Relaxed point defects in SrMgO2 (Pnma)

Each is one defect in a periodic cell, named by the atoms that it adds and removes. Nearby atoms may have rearranged, and its site needn't be the most stable one. Unless it was free, the lattice is the bulk crystal's, which may come from another functional.

Mg in place of one O atom (Mg25O47Sr24, charge -4), loosely relaxed in r2SCAN:
96
Lattice="-11.4191 0 0 -5.7095 -10.2485 0 -5.7095 0 10.8474" pbc="T T T"
O -13.066 -9.396 0.228
O -13.04 -5.976 0.168
O -7.361 -5.885 0.234
O -1.654 -2.661 0.237
O -7.328 -2.566 0.17
O -7.431 -9.394 0.451
Mg -13.736 -7.647 1.017
Mg -8.028 -0.897 1.022
Mg -8.034 -7.576 1.212
Mg -13.744 -4.347 1.197
Mg -8.033 -4.197 1.198
Mg -2.326 -0.966 1.211
Sr -10.793 -9.397 1.529
Sr -10.843 -5.99 1.51
Sr -5.129 -5.928 1.485
Sr -10.84 -2.617 1.487
Sr -5.134 -2.556 1.51
Sr -16.577 -9.396 1.738
O -15.027 -7.568 2.448
O -9.321 -0.97 2.457
O -6.59 -7.474 2.615
O -12.298 -1.066 2.614
O -9.407 -7.653 2.716
O -12.189 -7.649 2.693
O -12.306 -4.377 2.678
O -15.154 -4.291 2.677
O -9.444 -4.256 2.677
O -6.597 -4.169 2.683
O -6.482 -0.893 2.694
O -3.699 -0.892 2.716
Sr -13.604 -9.392 3.568
Sr -7.981 -9.397 3.802
Sr -8.07 -5.88 3.885
Sr -13.782 -2.669 3.885
Sr -13.851 -6.138 3.991
Sr -8.142 -2.406 3.988
Mg -11.026 -4.364 4.212
Mg -5.317 -4.183 4.215
Mg -10.885 -7.666 4.276
Mg -16.891 -7.489 4.286
Mg -11.191 -1.059 4.291
Mg -5.177 -0.878 4.277
O -10.234 -9.395 5.116
O -16.157 -5.795 5.123
O -10.445 -2.753 5.116
O -10.257 -5.936 5.16
O -4.549 -2.609 5.159
Mg -15.691 -9.403 5.274
O -7.267 -7.53 5.527
O -13.001 -1.018 5.517
O -12.677 -4.327 5.657
O -6.967 -4.218 5.661
O -12.361 -7.612 5.799
O -6.652 -0.928 5.802
Mg -17.943 -9.423 6.509
Mg -11.996 -9.394 6.59
Mg -17.68 -6.024 6.572
Mg -11.916 -5.909 6.626
Mg -6.207 -2.632 6.627
Mg -11.966 -2.51 6.574
Sr -9.239 -7.66 6.92
Sr -14.857 -4.292 6.899
Sr -9.149 -4.247 6.9
Sr -14.956 -0.885 6.921
Sr -14.749 -7.68 7.309
Sr -9.041 -0.857 7.32
O -19.173 -9.397 8.091
O -10.588 -9.395 8.137
O -7.722 -5.972 8.09
O -10.566 -5.927 8.144
O -16.276 -2.618 8.146
O -13.428 -2.571 8.09
O -16.261 -5.909 8.184
O -13.381 -5.868 8.182
O -7.67 -2.676 8.185
O -10.545 -2.641 8.189
O -13.312 -9.391 8.344
O -16.098 -9.389 8.669
Sr -17.626 -7.71 9.245
Sr -11.913 -0.83 9.246
Sr -11.905 -7.653 9.348
Sr -17.671 -4.315 9.335
Sr -11.963 -4.228 9.335
Sr -6.198 -0.887 9.347
Mg -20.486 -9.397 9.614
Mg -9.029 -5.963 9.604
Mg -14.735 -2.578 9.606
Mg -14.711 -5.889 9.722
Mg -9.004 -2.656 9.723
Mg -14.645 -9.392 9.914
O -21.065 -7.667 10.455
O -15.359 -0.876 10.457
O -9.683 -4.326 10.602
O -15.388 -4.217 10.599
O -15.315 -7.564 10.678
O -9.605 -0.976 10.675

Mg in place of one O atom (Mg25O47Sr24, charge +3, atomic moments summing to 0.3 μB), loosely relaxed in r2SCAN:
96
Lattice="-11.4191 0 0 -5.7095 -10.2485 0 -5.7095 0 10.8474" pbc="T T T"
O -13.181 -5.961 0.25
O -7.416 -5.948 0.23
O -13.249 -9.371 0.256
O -7.488 -2.547 0.276
O -1.75 -2.548 0.253
O -7.353 -9.32 0.401
Mg -13.819 -7.639 1.184
Mg -13.779 -4.273 1.208
Mg -8.098 -4.276 1.156
Mg -8.13 -0.851 1.227
Mg -2.31 -0.862 1.25
Mg -8.005 -7.565 1.299
Sr -10.906 -9.368 1.541
Sr -10.88 -5.951 1.529
Sr -5.157 -5.947 1.516
Sr -10.878 -2.576 1.513
Sr -5.166 -2.563 1.501
Sr -16.578 -9.366 1.579
O -15.126 -7.659 2.726
O -12.277 -7.666 2.702
O -9.418 -7.65 2.723
O -6.553 -7.63 2.741
O -15.134 -4.266 2.711
O -12.287 -4.259 2.712
O -9.423 -4.272 2.709
O -6.559 -4.26 2.684
O -12.28 -0.864 2.691
O -3.722 -0.853 2.683
O -6.574 -0.837 2.681
O -9.424 -0.861 2.751
Sr -13.703 -9.332 3.835
Sr -7.973 -2.623 3.786
Sr -8.037 -9.376 3.859
Sr -13.728 -5.96 3.913
Sr -8.014 -5.949 3.928
Sr -13.732 -2.571 3.903
Mg -16.613 -7.642 4.217
Mg -10.894 -7.645 4.194
Mg -10.948 -4.267 4.247
Mg -5.205 -4.287 4.221
Mg -10.949 -0.885 4.161
Mg -5.188 -0.872 4.182
O -15.974 -9.416 5.117
O -10.244 -9.366 5.11
O -10.303 -2.558 5.143
O -16.002 -5.984 5.187
O -10.303 -5.977 5.181
O -4.557 -2.587 5.15
O -18.34 -7.708 5.702
O -12.627 -7.725 5.739
O -6.913 -4.27 5.676
O -12.576 -4.241 5.729
O -6.71 -0.85 5.666
O -12.675 -0.832 5.652
Mg -17.572 -9.417 6.337
Mg -11.772 -9.368 6.425
Sr -8.892 -0.998 6.395
Mg -17.664 -5.988 6.599
Mg -11.97 -5.972 6.6
Mg -6.176 -2.622 6.563
Mg -11.964 -2.482 6.598
Sr -9.188 -7.612 6.902
Sr -14.859 -4.306 6.934
Sr -14.949 -0.923 6.866
Sr -14.917 -7.723 6.999
Sr -9.179 -4.27 6.951
O -16.82 -9.429 8.092
O -10.677 -9.368 8.105
O -16.331 -5.994 8.149
O -13.481 -6.008 8.13
O -7.779 -5.988 8.118
O -10.626 -5.939 8.141
O -16.344 -2.572 8.13
O -13.511 -2.544 8.12
O -7.8 -2.537 8.085
O -10.596 -2.249 8.162
O -13.961 -9.664 8.296
Mg -9.908 -0.498 8.645
Sr -12.002 -7.611 9.311
Sr -17.729 -4.286 9.301
Sr -12.031 -4.232 9.306
Sr -6.348 -0.874 9.277
Sr -17.736 -7.606 9.375
Sr -12.446 -0.858 9.438
Mg -14.908 -2.599 9.647
Mg -9.114 -5.958 9.67
Mg -14.814 -5.949 9.674
Mg -8.995 -2.638 9.738
Mg -20.714 -9.348 9.77
Mg -14.56 -9.187 10.103
O -9.717 -0.739 10.539
O -15.48 -7.608 10.635
O -9.832 -7.633 10.601
O -15.49 -4.274 10.58
O -9.775 -4.246 10.553
O -15.497 -0.864 10.57

Mg in place of one O atom (Mg25O47Sr24, charge -3, atomic moments summing to 0.4 μB), loosely relaxed in r2SCAN:
96
Lattice="-11.4191 0 0 -5.7095 -10.2485 0 -5.7095 0 10.8474" pbc="T T T"
O -13.071 -9.401 0.248
O -13.059 -5.975 0.191
O -7.383 -5.898 0.236
O -7.334 -2.57 0.179
O -1.674 -2.645 0.235
O -7.439 -9.405 0.412
Mg -8.04 -0.903 1.038
Mg -13.745 -7.653 1.052
Mg -8.044 -7.6 1.194
Mg -13.747 -4.331 1.199
Mg -8.038 -4.203 1.194
Mg -2.332 -0.952 1.208
Sr -10.786 -9.401 1.532
Sr -10.849 -5.984 1.512
Sr -5.129 -5.937 1.487
Sr -10.846 -2.614 1.47
Sr -5.129 -2.565 1.513
Sr -16.573 -9.399 1.724
O -15.041 -7.591 2.503
O -9.331 -0.987 2.478
O -6.602 -7.486 2.604
O -12.303 -1.062 2.616
O -9.409 -7.657 2.707
O -12.191 -7.643 2.69
O -12.3 -4.357 2.688
O -15.142 -4.284 2.689
O -9.446 -4.245 2.684
O -6.59 -4.183 2.689
O -6.473 -0.909 2.687
O -3.69 -0.891 2.728
Sr -13.545 -9.415 3.585
Sr -7.965 -9.395 3.819
Sr -8.081 -5.879 3.874
Sr -13.762 -2.649 3.9
Sr -13.827 -6.114 3.977
Sr -8.11 -2.431 3.97
Mg -11.005 -4.336 4.218
Mg -5.297 -4.196 4.223
Mg -11.145 -1.057 4.235
Mg -10.881 -7.663 4.272
Mg -16.941 -7.465 4.273
Mg -5.166 -0.885 4.273
O -10.233 -9.4 5.12
O -16.133 -5.826 5.124
O -10.414 -2.709 5.14
Mg -15.703 -9.352 5.204
O -10.262 -5.929 5.161
O -4.528 -2.604 5.168
O -7.283 -7.511 5.52
O -12.842 -0.984 5.602
O -12.66 -4.318 5.667
O -6.94 -4.224 5.676
O -12.382 -7.626 5.784
O -6.677 -0.927 5.769
Mg -11.984 -9.404 6.59
Mg -17.9 -9.298 6.562
Mg -17.674 -6.026 6.586
Mg -11.916 -5.923 6.625
Mg -11.967 -2.57 6.581
Mg -6.197 -2.618 6.625
Sr -9.245 -7.658 6.93
Sr -14.862 -4.296 6.911
Sr -9.137 -4.259 6.913
Sr -14.914 -0.873 6.925
Sr -9.036 -0.878 7.241
Sr -14.752 -7.684 7.283
O -19.164 -9.388 8.103
O -10.587 -9.4 8.14
O -7.723 -5.977 8.108
O -16.277 -2.604 8.147
O -13.432 -2.576 8.094
O -16.261 -5.903 8.191
O -13.383 -5.883 8.18
O -10.57 -5.933 8.151
O -7.679 -2.655 8.184
O -10.575 -2.612 8.156
O -13.337 -9.418 8.316
O -16.151 -9.444 8.559
Sr -17.619 -7.7 9.269
Sr -17.68 -4.308 9.334
Sr -11.968 -4.24 9.338
Sr -11.947 -0.853 9.284
Sr -11.927 -7.672 9.352
Sr -6.206 -0.879 9.357
Mg -20.487 -9.392 9.628
Mg -9.034 -5.967 9.623
Mg -14.747 -2.583 9.609
Mg -14.724 -5.899 9.715
Mg -9.019 -2.635 9.716
Mg -14.69 -9.417 9.858
O -21.081 -7.67 10.485
O -15.356 -0.875 10.467
O -15.342 -7.602 10.639
O -9.695 -4.313 10.592
O -15.399 -4.225 10.601
O -9.646 -0.96 10.672
